Relaxed surfaces of LiVO3 (R3c)

Miller indices refer to the conventional cell with roughly a = 4.9 Å, c = 13.4 Å. A slab's termination, or an adsorbate's site, needn't be the most stable one. Unless it was free, the lattice is the bulk crystal's, which may come from another functional.

A (01-15) slab (20 Li, 60 O and 20 V atoms), relaxed in r2SCAN with the first 38 atoms held:
100
Lattice="8.7678 0 0 -2.7839 9.4808 0 0 0 25.9098" pbc="T T F"
Li 1.056 0.31 11.053
Li -0.336 5.05 11.053
O 7.844 0.711 11.286
V 5.359 4.148 11.314
O 6.452 5.451 11.286
V 3.967 8.889 11.314
O 3.136 0.316 11.551
O 1.744 5.056 11.551
O 6.328 2.846 11.82
O 4.937 7.586 11.82
Li 2.656 3.354 12.188
Li 1.264 8.095 12.188
O 1.207 1.947 12.421
V -0.417 2.452 12.449
O -0.185 6.687 12.421
V -1.809 7.193 12.449
O 4.409 4.474 12.686
O 3.017 9.215 12.686
O -0.306 4.072 12.955
O -1.697 8.812 12.955
Li 5.648 1.658 13.323
Li 4.256 6.399 13.323
V 2.575 0.756 13.584
O 3.668 2.059 13.556
V 1.183 5.497 13.584
O 2.276 6.799 13.556
O 7.728 1.664 13.821
O 6.336 6.404 13.821
O 2.153 4.194 14.09
O 0.761 8.934 14.09
Li 7.248 4.703 14.458
Li 5.856 9.443 14.458
O 5.799 3.295 14.691
V 4.175 3.801 14.719
O 4.407 8.036 14.691
V 2.783 8.541 14.719
O 1.625 1.082 14.956
O 0.233 5.823 14.956
O 5.565 4.187 6.661
O -2.611 9.053 7.022
Li 2.169 0.305 7.703
O -0.56 3.972 7.7
Li 1.042 5.141 7.821
V 6.499 4.467 7.917
O 0.046 8.088 8.104
O 7.481 1.633 8.162
O 6.555 6.23 8.263
V 8.269 0.122 8.383
O 2.426 6.163 8.483
O 1.76 3.432 8.593
O 3.464 1.254 8.682
Li 2.52 8.119 8.736
Li 3.746 3.345 8.758
V 0.277 2.754 8.857
V -0.848 7.101 9.074
O 0.88 0.997 9.156
O 4.526 8.432 9.242
O 5.785 3.682 9.273
O 0.213 5.927 9.583
Li 5.336 6.778 9.87
Li 6.675 2.075 9.955
O 5.532 0.598 10.18
V 2.485 5.948 10.175
V 3.943 1.188 10.273
O 4.084 5.371 10.27
O -0.255 3.128 10.41
O -1.593 7.88 10.429
O 2.486 7.585 10.708
O 3.881 2.833 10.753
Li 0.994 2.865 14.777
O 5.693 0.645 15.272
O 4.279 5.352 15.279
Li -0.089 7.696 15.415
V 7.168 2.133 15.892
O -0.499 3.424 15.859
V 5.675 6.874 15.909
O -1.974 8.171 15.966
O 3.522 2.868 16.13
O 2.16 7.701 16.132
O 6.669 5.505 16.372
O 8.166 0.82 16.467
Li 4.608 1.298 16.819
V -0.301 5.241 17.043
O 1.589 4.743 17.079
V 1.208 0.33 17.21
O 6.18 2.485 17.157
O 4.741 7.125 17.25
O 0.101 9.348 17.229
O -0.024 6.831 17.429
V 2.546 3.422 17.506
V 1.568 8.175 17.782
O 1.561 2.037 17.873
Li 4.521 9.1 17.888
Li 6.014 4.173 18.006
Li 3.333 5.951 18.101
O 2.571 9.47 18.053
O -0.831 4.528 18.392
O 3.69 4.017 18.544
O -2.244 9.12 18.479
O 2.069 7.099 18.891
